Relaxed structures from a DFT study of one Ni atom on free-standing monolayer 1T-SnS2 with one S vacancy in the upper face

They can include metastable forms and reference structures, such as a clean host or a free molecule. Learned potentials proposed many of the starting structures, and made any amorphous part.

A slab (NiS31Sn16, net moment 2 μB), relaxed in r2SCAN+rVV10:
48
Lattice="14.6204 0 0 -7.3102 12.6617 0 0 0 17" pbc="T T F"
S 5.347 11.559 6.769
S 3.652 8.228 6.948
S 1.626 11.729 6.948
S 3.819 2.218 7.027
S 0.032 2.097 7.078
S 1.822 5.23 7.118
S -0.062 8.417 7.068
S -1.882 11.644 7.123
S -5.485 11.653 7.095
S 7.402 2.147 7.232
S 11.021 2.129 7.217
S -1.848 5.265 7.164
S 9.148 5.301 7.228
S 5.55 5.364 7.233
S -3.687 8.452 7.174
S 7.347 8.527 7.247
Sn 3.459 10.452 7.924
Sn 2.018 1.176 8.321
Sn 1.796 7.374 8.524
Sn -0.038 10.549 8.527
Sn 5.553 1.081 8.616
Sn 12.84 1.134 8.598
Sn 0.004 4.234 8.608
Sn 3.701 4.29 8.612
Sn -1.834 7.394 8.597
Sn -3.646 10.568 8.621
Sn 9.21 1.032 8.727
Sn 10.971 4.235 8.686
Sn 7.341 4.254 8.714
Sn 9.143 7.404 8.697
Sn 5.49 7.486 8.732
Sn 7.412 10.585 8.665
Ni 5.245 11.485 9.209
S 1.907 9.556 9.811
S 3.579 0.079 10.005
S 1.841 3.076 9.998
S -1.769 3.174 10.118
S 5.463 3.17 10.102
S 3.592 6.346 10.072
S -3.622 6.357 10.124
S 0.016 6.355 10.052
S -1.805 9.513 10.057
S -0.029 12.622 10.074
S 9.169 3.179 10.167
S 7.325 6.37 10.173
S 5.359 9.481 10.231
S -5.433 9.55 10.15
S 3.574 12.595 10.224

A slab (NiS31Sn16, net moment 2 μB), relaxed in r2SCAN+rVV10:
48
Lattice="14.6204 0 0 -7.3102 12.6617 0 0 0 17" pbc="T T F"
S -5.519 11.571 6.832
S 3.803 2.185 6.921
S -0.049 2.341 6.855
S 7.309 8.235 6.881
S -3.674 8.444 7.023
S 5.45 11.537 6.979
S 5.472 5.229 7.1
S 9.168 5.18 7.11
S -1.881 5.301 7.1
S 1.822 5.304 7.105
S 3.645 8.44 7.07
S -0.019 8.47 7.061
S -1.823 11.614 7.054
S 1.831 11.636 7.102
S 7.37 2.087 7.151
S 11.14 2.01 7.349
Sn 1.776 1.149 7.822
Sn 7.23 10.34 8.126
Sn -0.047 4.27 8.546
Sn 5.442 7.345 8.514
Sn 9.139 7.339 8.476
Sn -1.831 7.406 8.531
Sn 1.816 7.408 8.544
Sn -3.654 10.542 8.462
Sn 0.01 10.555 8.542
Sn 3.662 10.569 8.532
Sn 5.502 1.042 8.568
Sn 3.637 4.24 8.582
Sn 7.318 4.19 8.591
Sn 10.985 4.196 8.649
Sn 9.193 1.034 8.662
Sn 12.965 0.991 8.965
S 8.983 9.636 9.802
S 5.575 9.516 9.899
S 5.45 3.15 10.034
S -3.699 6.416 10.009
S -0.016 6.388 10.003
S 3.674 6.364 10.03
S 7.304 6.361 9.974
S -1.864 9.5 9.976
S 1.835 9.494 10
S -0.01 12.639 10.041
Ni 2.28 1.343 10.129
S 9.124 3.175 10.102
S 1.776 3.358 10.135
S -3.577 12.529 10.067
S -1.805 3.383 10.168
S 3.558 12.536 10.162

A slab (NiS31Sn16, net moment 2 μB), relaxed in r2SCAN+rVV10:
48
Lattice="14.6204 0 0 -7.3102 12.6617 0 0 0 17" pbc="T T F"
S -0.177 2.236 6.744
S -5.451 11.371 6.744
S 3.85 2.21 6.87
S 9.108 5.246 7.212
S -1.861 5.291 7.155
S 1.838 5.287 7.194
S -3.647 8.385 7.154
S 0.028 8.444 7.242
S -1.802 11.591 7.193
S 11.05 2.033 7.333
S 7.339 2.078 7.258
S 5.48 5.297 7.259
S 3.675 8.452 7.326
S 7.297 8.534 7.333
S 1.859 11.598 7.325
S 5.474 11.588 7.274
Sn 1.818 1.037 7.449
Sn -0.044 4.194 8.543
Sn -3.689 10.508 8.542
Sn 5.443 1.011 8.622
Sn 3.608 4.189 8.623
Sn 7.289 4.195 8.684
Sn 10.954 4.19 8.659
Sn -1.827 7.373 8.661
Sn 1.832 7.39 8.741
Sn 9.117 7.371 8.659
Sn 0.017 10.534 8.741
Sn 9.188 1.042 8.772
Sn 13.026 1.003 8.817
Sn 5.508 7.416 8.773
Sn 3.71 10.57 8.805
Sn 7.393 10.76 8.817
Ni 1.007 0.569 9.653
S 1.623 2.798 9.843
S -4.065 12.649 9.842
S 5.345 3.072 10.088
S -1.813 3.243 10.121
S -0.007 6.271 10.103
S 10.955 6.312 10.108
S -5.396 9.45 10.121
S -1.872 9.501 10.102
S 9.104 3.171 10.177
S 3.624 6.243 10.175
S 7.309 6.279 10.177
S 1.832 9.486 10.223
S -0.081 12.66 10.174
S 11.038 0.013 10.256
S 5.542 9.533 10.256

A slab (NiS31Sn16, net moment 2 μB), relaxed in r2SCAN+rVV10:
48
Lattice="14.6204 0 0 -7.3102 12.6617 0 0 0 17" pbc="T T F"
S 0.003 2.173 6.968
S -5.43 11.585 6.968
S 5.431 11.581 6.966
S 3.651 2.113 7.094
S 7.311 2.117 7.115
S 10.974 2.111 7.095
S -1.835 5.286 7.094
S 1.837 5.285 7.096
S 5.485 5.28 7.116
S 9.137 5.28 7.114
S -3.654 8.436 7.094
S 0.001 8.447 7.093
S 3.656 8.435 7.096
S 7.312 8.456 7.095
S -1.818 11.617 7.097
S 1.819 11.617 7.096
Sn 1.788 1.037 8.444
Sn 12.838 1.033 8.446
Sn 7.31 10.61 8.447
Sn 0 4.218 8.534
Sn -3.661 10.559 8.533
Sn 3.663 10.56 8.533
Sn 5.478 1.055 8.572
Sn 9.147 1.055 8.571
Sn 3.648 4.224 8.571
Sn 7.312 4.226 8.577
Sn 10.974 4.223 8.57
Sn -1.823 7.393 8.56
Sn 1.825 7.393 8.562
Sn 5.483 7.401 8.571
Sn 9.14 7.4 8.57
Sn 0.001 10.553 8.562
Ni 0.002 0.006 9.889
S 7.311 0.005 10.034
S -1.798 3.142 10.002
S 1.798 3.139 10.002
S 5.473 3.165 10.033
S 9.148 3.165 10.032
S -3.654 6.336 10.032
S 0.001 6.327 10.014
S 3.656 6.336 10.034
S 7.311 6.346 10.033
S -5.492 9.54 10.002
S -1.835 9.506 10.014
S 1.838 9.507 10.014
S 5.495 9.542 10.002
S -3.697 12.656 10.002
S 3.697 12.657 10.002

A slab (NiS31Sn16), relaxed in r2SCAN+rVV10:
48
Lattice="14.6204 0 0 -7.3102 12.6617 0 0 0 17" pbc="T T F"
S 3.785 2.167 6.893
S 7.33 8.309 6.893
S -5.512 11.628 6.917
S 7.364 2.094 6.993
S 10.975 2.111 6.984
S 0.016 2.154 6.985
S 9.184 5.246 6.992
S -1.781 5.251 7.027
S 1.867 5.272 7.029
S 5.522 5.259 6.993
S -3.633 8.429 6.975
S 0.023 8.434 7.012
S 3.684 8.419 7.03
S -1.8 11.603 6.975
S 1.878 11.588 7.028
S 5.46 11.579 6.984
Ni 12.846 1.031 7.07
Sn 1.966 1.157 8.226
Sn 7.296 10.388 8.227
Sn 5.555 1.055 8.429
Sn 9.178 7.332 8.428
Sn -3.645 10.552 8.4
Sn 9.236 1.052 8.472
Sn 11.023 4.146 8.472
Sn 0.022 4.208 8.524
Sn 3.705 4.239 8.464
Sn 7.362 4.197 8.452
Sn 5.497 7.342 8.464
Sn -1.801 7.373 8.466
Sn 1.858 7.375 8.478
Sn 0.03 10.544 8.467
Sn 3.683 10.548 8.524
Sn 13.244 0.802 9.529
S 3.593 0.023 9.827
S 9.091 9.546 9.828
S 1.896 3.116 9.911
S 5.513 3.144 9.911
S 9.157 3.16 9.946
S -3.633 6.323 9.915
S 0.034 6.338 9.949
S 7.35 6.324 9.911
S -1.841 9.51 9.907
S 1.844 9.472 9.949
S 5.565 9.471 9.913
S 0.023 12.655 9.915
S 3.694 6.313 9.958
S -1.794 3.263 10.107
S 3.593 12.594 10.107

A slab (NiS31Sn16, net moment 2 μB), relaxed in r2SCAN+rVV10:
48
Lattice="14.6204 0 0 -7.3102 12.6617 0 0 0 17" pbc="T T F"
S 0.022 2.258 6.768
S -2.025 5.389 6.945
S 2.022 5.399 6.943
S 7.305 8.251 7.025
S -3.707 8.476 7.114
S -0.005 8.515 7.066
S 3.7 8.477 7.125
S -5.531 11.592 7.067
S 5.502 11.595 7.106
S 3.644 2.067 7.196
S 7.32 2.095 7.227
S 5.457 5.186 7.229
S 9.168 5.178 7.233
S -1.839 11.635 7.159
S 1.839 11.635 7.179
S 11.019 2.032 7.267
Sn 0.001 4.448 7.919
Sn 7.298 10.331 8.317
Sn -1.837 7.427 8.522
Sn 1.829 7.426 8.525
Sn 1.858 0.994 8.555
Sn 5.454 7.317 8.617
Sn 9.159 7.319 8.61
Sn 3.648 10.538 8.626
Sn -3.661 10.551 8.602
Sn -0.006 10.56 8.596
Sn 12.756 0.946 8.713
Sn 5.478 1.05 8.68
Sn 9.136 1.048 8.704
Sn 3.587 4.176 8.72
Sn 7.311 4.183 8.713
Sn 11.036 4.171 8.734
Ni 0.003 2.385 9.207
S -0.003 6.237 9.808
S -1.833 9.48 10.048
S 5.573 9.524 10.008
S 9.036 9.541 9.991
S -3.626 6.389 10.07
S 3.619 6.378 10.072
S 7.31 6.352 10.101
S 1.812 9.47 10.058
S -3.704 12.621 10.098
S -0.014 12.625 10.125
S 5.465 3.138 10.161
S 9.15 3.141 10.177
S -1.782 3.303 10.232
S 1.806 3.264 10.22
S 3.649 12.588 10.171

A slab (NiS31Sn16, net moment 2 μB), relaxed in r2SCAN+rVV10:
48
Lattice="14.6204 0 0 -7.3102 12.6617 0 0 0 17" pbc="T T F"
S -0.001 2.131 6.918
S -5.477 11.599 6.924
S 5.47 11.594 6.917
S -0.002 8.443 7.017
S 7.309 2.128 7.105
S -1.862 5.258 7.061
S 1.857 5.259 7.06
S 5.495 5.267 7.104
S 9.122 5.267 7.104
S -3.689 8.426 7.061
S 3.685 8.425 7.06
S -1.831 11.644 7.062
S 1.827 11.644 7.061
S 3.63 2.097 7.159
S 10.989 2.096 7.162
S 7.309 8.462 7.154
Ni 14.616 0.003 7.879
Sn -0.002 4.161 8.458
Sn -1.823 7.392 8.493
Sn 1.819 7.392 8.492
Sn -0.002 10.544 8.494
Sn -3.711 10.583 8.464
Sn 3.708 10.584 8.459
Sn 5.504 1.053 8.572
Sn 9.112 1.053 8.572
Sn 3.663 4.244 8.572
Sn 7.309 4.221 8.592
Sn 10.954 4.244 8.572
Sn 5.466 7.367 8.571
Sn 9.15 7.367 8.571
Sn 1.948 1.13 8.729
Sn 12.668 1.13 8.737
Sn 7.306 10.405 8.717
S -0.002 6.309 9.932
S -1.849 9.509 9.934
S 1.847 9.509 9.932
S 5.477 3.164 10.044
S 9.139 3.165 10.045
S -3.639 6.343 10.017
S 3.635 6.343 10.016
S 7.308 6.335 10.044
S -0.001 12.642 10.017
S -1.824 3.227 10.083
S 1.819 3.224 10.081
S -5.437 9.474 10.078
S 5.432 9.475 10.078
S -3.612 12.63 10.081
S 3.606 12.629 10.082

A slab (NiS31Sn16, net moment 2 μB), relaxed in r2SCAN+rVV10:
48
Lattice="14.6204 0 0 -7.3102 12.6617 0 0 0 17" pbc="T T F"
S 5.512 11.572 6.835
S 10.815 2.182 6.928
S 0.04 2.341 6.854
S 7.305 8.238 6.881
S 3.669 8.446 7.025
S -5.455 11.538 6.975
S 5.447 5.182 7.11
S 9.143 5.229 7.1
S -1.828 5.304 7.103
S 1.876 5.302 7.099
S -3.649 8.44 7.067
S 0.015 8.471 7.062
S -1.834 11.636 7.102
S 1.821 11.614 7.059
S 7.248 2.087 7.153
S 3.478 2.011 7.345
Sn 12.844 1.146 7.833
Sn 7.384 10.343 8.125
Sn 0.041 4.271 8.543
Sn 5.475 7.34 8.477
Sn 9.173 7.346 8.511
Sn -1.822 7.408 8.542
Sn 1.826 7.406 8.532
Sn 3.649 10.541 8.468
Sn -3.668 10.569 8.529
Sn -0.015 10.555 8.545
Sn 9.114 1.041 8.573
Sn 3.63 4.196 8.648
Sn 7.297 4.191 8.593
Sn 10.978 4.24 8.582
Sn 5.422 1.034 8.661
Sn 1.652 0.99 8.956
S 5.633 9.635 9.804
S 9.04 9.516 9.896
S 9.165 3.152 10.036
S 0.009 6.387 10.003
S 3.693 6.415 10.009
S 7.311 6.363 9.974
S 10.94 6.365 10.028
S -1.842 9.494 9.999
S 1.858 9.499 9.979
S 0.003 12.639 10.044
Ni 12.327 1.347 10.135
S 5.489 3.175 10.102
S -1.782 3.359 10.137
S 3.568 12.527 10.077
S 1.798 3.379 10.165
S -3.566 12.536 10.159

A slab (NiS31Sn16, net moment 2 μB), relaxed in r2SCAN+rVV10:
48
Lattice="14.6204 0 0 -7.3102 12.6617 0 0 0 17" pbc="T T F"
S 3.78 2.163 6.893
S 7.327 8.306 6.893
S -5.512 11.624 6.917
S 0.014 2.149 6.984
S 7.36 2.09 6.993
S 10.971 2.107 6.986
S -1.784 5.247 7.028
S 9.18 5.242 6.993
S 1.864 5.268 7.031
S 5.519 5.255 6.994
S -3.637 8.424 6.975
S 0.02 8.429 7.012
S 3.68 8.413 7.03
S -1.804 11.599 6.975
S 1.874 11.583 7.028
S 5.455 11.574 6.982
Ni 12.842 1.026 7.072
Sn 1.962 1.152 8.228
Sn 7.293 10.386 8.227
Sn 5.551 1.051 8.428
Sn 9.175 7.328 8.428
Sn -3.649 10.548 8.4
Sn 9.233 1.047 8.473
Sn 11.019 4.142 8.473
Sn 0.019 4.203 8.524
Sn 3.701 4.235 8.465
Sn 7.359 4.192 8.453
Sn 5.493 7.338 8.465
Sn -1.804 7.369 8.466
Sn 1.854 7.37 8.48
Sn 0.026 10.54 8.466
Sn 3.68 10.543 8.523
Sn 13.239 0.798 9.533
S 3.59 0.02 9.829
S 9.087 9.543 9.828
S 1.893 3.111 9.913
S 5.51 3.14 9.912
S 9.154 3.156 9.947
S -3.636 6.319 9.915
S 0.031 6.333 9.949
S 7.346 6.319 9.912
S -1.844 9.506 9.907
S 1.841 9.469 9.949
S 5.563 9.467 9.912
S 0.02 12.651 9.916
S 3.691 6.31 9.959
S -1.797 3.26 10.107
S 3.589 12.588 10.107

A slab (NiS31Sn16, net moment 2 μB), relaxed in r2SCAN+rVV10:
48
Lattice="14.6204 0 0 -7.3102 12.6617 0 0 0 17" pbc="T T F"
S -0.002 1.958 6.794
S 3.769 2.158 6.85
S 7.288 8.277 6.83
S -5.503 11.547 6.834
S -3.657 8.401 6.939
S -1.789 11.593 6.926
S 7.384 2.089 6.983
S 10.997 2.131 7.007
S -1.856 5.254 7.013
S 1.806 5.265 7.042
S 5.471 5.252 6.976
S 9.136 5.255 6.985
S 0.015 8.422 7.004
S 3.668 8.439 7.021
S 1.889 11.593 7.032
S 5.503 11.727 7.188
Ni 12.98 2.745 7.97
Sn 1.887 1.136 8.111
Sn 7.281 10.349 8.125
Sn -3.658 10.546 8.332
Sn 5.534 1.039 8.382
Sn 3.676 4.207 8.443
Sn 7.311 4.186 8.44
Sn -1.836 7.361 8.44
Sn 9.137 7.352 8.408
Sn 0.024 10.549 8.446
Sn 9.268 1.065 8.476
Sn 10.892 4.217 8.52
Sn 5.461 7.336 8.455
Sn 1.843 7.398 8.48
Sn 3.694 10.56 8.53
Sn 0.1 4.285 8.637
Sn 13.261 0.721 9.473
S 3.533 0.024 9.738
S 9.043 9.575 9.772
S 1.883 3.067 9.903
S 5.472 3.123 9.887
S 3.662 6.293 9.939
S 7.309 6.324 9.889
S 10.926 6.377 9.931
S -1.868 9.51 9.863
S 1.829 9.473 9.946
S 5.586 9.464 9.888
S -0.003 12.658 9.889
S 9.093 3.18 9.966
S 0.005 6.374 9.989
S 3.58 12.578 10.114
S 12.654 3.221 10.206
